Relaxed structures from a DFT study of gaseous GaCl3(CO); name: carbonyltrichlorogallium

They can include metastable forms and fragments. An ion may have rearranged or come apart. Learned potentials proposed many of the starting structures.

The neutral form of GaCl3(CO) (1 C, 3 Cl, 1 Ga and 1 O atoms, singlet), relaxed in ωB97X-D3(BJ):
6
pbc="F F F"
Ga 0.678 0.006 0.502
Cl 1.881 -1.279 -0.695
Cl 1.022 2.106 0.415
Cl -0.286 -0.802 2.22
C -1.198 -0.012 -0.889
O -2.097 -0.019 -1.553

The cation of GaCl3(CO) (1 C, 3 Cl, 1 Ga and 1 O atoms, charge +1, doublet), relaxed in ωB97X-D3(BJ):
6
pbc="F F F"
Ga 0.501 0.276 0.425
Cl 1.694 -1.515 -0.028
Cl 0.962 2.285 0.541
Cl -0.118 -1.208 1.925
C -1.112 0.113 -1.055
O -1.927 0.05 -1.808

The anion of GaCl3(CO) (1 C, 3 Cl, 1 Ga and 1 O atoms, charge -1, doublet), relaxed in ωB97X-D3(BJ):
6
pbc="F F F"
Ga 0.373 -0.03 0.274
Cl 1.969 -1.359 -0.467
Cl 1.05 2.07 0.134
Cl -0.081 -0.513 2.376
C -1.336 -0.452 -0.825
O -1.976 0.283 -1.492

The neutral form of GaCl2(CO) (1 C, 2 Cl, 1 Ga and 1 O atoms, doublet), relaxed in ωB97X-D3(BJ):
5
pbc="F F F"
Ga -0.718 0.282 -1.122
Cl 0.767 -1.045 -1.974
Cl -0.054 2.276 -0.596
C -0.148 -0.588 1.333
O 0.153 -0.925 2.359

The cation of GaCl2(CO) (1 C, 2 Cl, 1 Ga and 1 O atoms, charge +1, singlet), relaxed in ωB97X-D3(BJ):
5
pbc="F F F"
Ga 0.006 0.344 -0.831
Cl 0.447 -1.239 -2.055
Cl -0.428 2.33 -0.577
C -0.009 -0.506 1.218
O -0.016 -0.93 2.245

The anion of GaCl2(CO) (1 C, 2 Cl, 1 Ga and 1 O atoms, charge -1, singlet), relaxed in ωB97X-D3(BJ):
5
pbc="F F F"
Ga -1.065 0.193 -1.708
Cl 0.67 -1.402 -1.441
Cl 0.031 2.016 -0.66
C -0.31 -0.439 1.631
O 0.674 -0.368 2.178
